Relaxed point defects in HgGeTe (P3m1)

Each is one defect in a periodic cell, named by the atoms that it adds and removes. Nearby atoms may have rearranged, and its site needn't be the most stable one. Unless it was free, the lattice is the bulk crystal's, which may come from another functional.

One Hg vacancy (Ge18Hg17Te18), relaxed in r2SCAN+rVV10:
53
Lattice="12.3413 0 0 -6.1706 10.6879 0 24.6825 14.2505 11.061" pbc="T T T"
Ge 4.122 2.38 1.733
Ge 8.219 2.38 1.733
Ge 12.341 2.401 1.691
Ge 2.088 5.92 1.703
Ge 6.171 5.928 1.733
Ge 10.254 5.92 1.703
Ge 0 9.536 1.703
Ge 4.091 9.487 1.691
Ge 8.25 9.487 1.691
Te 12.341 4.692 3.188
Te 6.171 8.302 3.234
Te 10.234 8.342 3.188
Te 14.448 8.342 3.188
Te 4.104 11.881 3.234
Te 8.237 11.881 3.234
Te 8.226 4.749 3.266
Te 16.456 4.749 3.266
Te 12.341 11.877 3.266
Hg 16.477 7.129 5.507
Hg 20.547 7.129 5.507
Hg 10.27 10.705 5.507
Hg 14.412 10.705 5.507
Hg 18.512 10.688 5.48
Hg 8.235 14.23 5.507
Hg 16.447 14.23 5.507
Hg 12.341 14.25 5.516
Hg 18.512 17.813 5.543
Ge 16.456 9.501 7.241
Ge 20.568 9.501 7.241
Ge 18.512 13.062 7.241
Ge 24.683 9.581 7.278
Ge 14.393 13.066 7.287
Ge 22.631 13.066 7.287
Ge 12.341 16.619 7.287
Ge 16.385 16.585 7.278
Ge 20.638 16.585 7.278
Te 20.565 11.873 8.786
Te 24.683 11.906 8.818
Te 28.801 11.873 8.786
Te 18.512 15.433 8.76
Te 22.652 15.423 8.818
Te 26.713 15.423 8.818
Te 16.45 19.003 8.76
Te 20.573 19.003 8.76
Te 24.683 19.005 8.786
Hg 28.807 14.264 11.03
Hg 32.899 14.264 11.03
Hg 22.609 17.816 11.03
Hg 26.756 17.816 11.03
Hg 30.853 17.813 11.024
Hg 20.563 21.36 11.03
Hg 24.683 21.376 11.045
Hg 28.802 21.36 11.03
